Relaxed crystal structures

GeSiSe4 (C2/m), relaxed in r2SCAN+rVV10:
{"group": "C2/m", "cell": {"a": 11.597, "b": 11.208, "c": 4.952, "beta": 90.63}, "sites": [["Ge", "4g", 0, 0.1355, 0], ["Si", "4h", 0, 0.3709, 0.5], ["Se", "4i", 0.1209, 0, 0.2371], ["Se", "4i", 0.384, 0, 0.7287], ["Se", "8j", 0.1266, 0.2563, 0.7423]]}

GeSiSe4 (P21/c), relaxed in r2SCAN+rVV10:
{"group": "P2_1/c", "cell": {"a": 7.063, "b": 16.554, "c": 11.985, "beta": 90.57}, "sites": [["Si", "4e", 0.332, 0.1506, 0.2219], ["Ge", "4e", 0.1557, 0.1524, 0.7787], ["Si", "4e", 0.8318, 0.001, 0.7021], ["Ge", "4e", 0.6585, 0.3085, 0.2738], ["Se", "4e", 0.6501, 0.1738, 0.2079], ["Se", "4e", 0.2788, 0.0338, 0.125], ["Se", "4e", 0.2257, 0.115, 0.3952], ["Se", "4e", 0.1562, 0.2496, 0.1362], ["Se", "4e", 0.4133, 0.3329, 0.4024], ["Se", "4e", 0.9048, 0.3295, 0.4049], ["Se", "4e", 0.6659, 0.3959, 0.1179], ["Se", "4e", 0.1508, 0.4771, 0.1943]]}

GeSiSe4 (P21), relaxed in r2SCAN+rVV10:
{"group": "P2_1", "cell": {"a": 6.402, "b": 8.368, "c": 6.218, "beta": 101.83}, "sites": [["Ge", "2a", 0.1247, 0.135, 0.8739], ["Si", "2a", 0.8731, 0.863, 0.629], ["Se", "2a", 0.2339, 0.8839, 0.7558], ["Se", "2a", 0.7522, 0.1006, 0.7416], ["Se", "2a", 0.2609, 0.1338, 0.2576], ["Se", "2a", 0.7415, 0.87, 0.2591]]}

GeSiSe4 (I-4c2), relaxed in r2SCAN+rVV10:
{"group": "I-4c2", "cell": {"a": 11.533, "c": 19.51}, "sites": [["Ge", "16i", 0.1281, 0.0923, 0.0653], ["Si", "16i", 0.5934, 0.122, 0.313], ["Se", "8f", 0, 0, 0.1431], ["Se", "8g", 0, 0.5, 0.3874], ["Se", "16i", 0.2406, 0.9641, 0.9991], ["Se", "16i", 0.7333, 1.0284, 0.2508], ["Se", "16i", 0.2571, 0.2122, 0.1275]]}

GeSiSe4 (Pmna), relaxed in r2SCAN+rVV10:
{"group": "Pmna", "cell": {"a": 20.84, "b": 5.381, "c": 5.669}, "sites": [["Si", "4e", 0.0688, 0, 0], ["Ge", "4f", 0.1896, 0.5, 0], ["Se", "4h", 0, 0.2193, 0.2343], ["Se", "8i", 0.1272, 0.2425, 0.7483], ["Se", "4g", 0.25, 0.2351, 0.25]]}

GeSiSe4 (Pc), relaxed in r2SCAN+rVV10:
{"group": "Pn", "cell": {"a": 6.168, "b": 6.262, "c": 8.092, "beta": 90.18}, "sites": [["Ge", "2a", 0.375, 0.8241, 0.125], ["Si", "2a", 0.8753, 0.6758, 0.8763], ["Se", "2a", -0.0121, 0.8092, 0.123], ["Se", "2a", 0.5044, 0.6985, 0.8678], ["Se", "2a", 1.0015, 0.8166, 0.6362], ["Se", "2a", 0.5021, 0.6674, 0.3735]]}

GeSiSe4 (P2221), relaxed in r2SCAN+rVV10:
{"group": "P222_1", "cell": {"a": 5.792, "b": 9.406, "c": 5.791}, "sites": [["Ge", "2c", 0, 0.1288, 0.25], ["Si", "2d", 0.5, 0.3787, 0.25], ["Se", "2a", 0.2456, 0, 0], ["Se", "2b", 0.2652, 0.5, 0], ["Se", "4e", 0.2577, 0.2578, 0.4902]]}

GeSiSe4 (Aea2), relaxed in r2SCAN+rVV10:
{"group": "Aea2", "cell": {"a": 4.95, "b": 11.603, "c": 11.219}, "sites": [["Ge", "4a", 0, 0, 0.1355], ["Si", "4a", 0, 0, 0.8707], ["Se", "8b", 0.2325, 0.1183, 0.9974], ["Se", "8b", 0.7391, 0.1266, 0.2555]]}

GeSiSe4 (P21/c), relaxed in r2SCAN+rVV10:
{"group": "P2_1/a", "cell": {"a": 6.321, "b": 16.437, "c": 6.248, "beta": 97.15}, "sites": [["Si", "4e", 0.1186, 0.0695, 0.1023], ["Ge", "4e", 0.1273, 0.1892, 0.6015], ["Se", "4e", 0.2409, 0.9492, -0.0199], ["Se", "4e", 0.2561, 0.0679, 0.4577], ["Se", "4e", 0.2465, 0.187, -0.0232], ["Se", "4e", 0.2569, 0.315, 0.4849]]}

GeSiSe4 (P-1), relaxed in r2SCAN+rVV10:
{"group": "P-1", "cell": {"a": 7.056, "b": 11.223, "c": 4.927, "alpha": 89.95, "beta": 70.08, "gamma": 63.38}, "sites": [["Ge", "2i", -0.0003, 0.1362, 0.0026], ["Si", "2i", 0.0014, 0.3696, 0.5016], ["Se", "2i", 0.2386, 0.932, 0.1201], ["Se", "2i", 0.2294, 0.4353, 0.1557], ["Se", "2i", 0.254, 0.184, 0.6175], ["Se", "2i", 0.2525, 0.6727, 0.6125]]}

GeSiSe4 (I222), relaxed in r2SCAN+rVV10:
{"group": "I222", "cell": {"a": 9.232, "b": 6.173, "c": 6.008}, "sites": [["Ge", "2a", 0, 0, 0], ["Si", "2c", 0, 0, 0.5], ["Se", "8k", 0.1284, 0.2145, 0.2595]]}

GeSiSe4 (P21/c), relaxed in r2SCAN:
{"group": "P2_1/c", "cell": {"a": 7.139, "b": 16.737, "c": 12.665, "beta": 90.99}, "sites": [["Si", "4e", 0.3263, 0.1511, 0.2211], ["Ge", "4e", 0.1463, 0.1555, 0.7808], ["Si", "4e", 0.8258, 0.002, 0.7114], ["Ge", "4e", 0.6479, 0.308, 0.2786], ["Se", "4e", 0.6397, 0.1762, 0.2101], ["Se", "4e", 0.2791, 0.0366, 0.1261], ["Se", "4e", 0.2238, 0.1121, 0.3839], ["Se", "4e", 0.1501, 0.2498, 0.1424], ["Se", "4e", 0.4028, 0.3301, 0.3992], ["Se", "4e", 0.899, 0.3253, 0.4004], ["Se", "4e", 0.6533, 0.3974, 0.1341], ["Se", "4e", 0.1397, 0.4734, 0.2033]]}
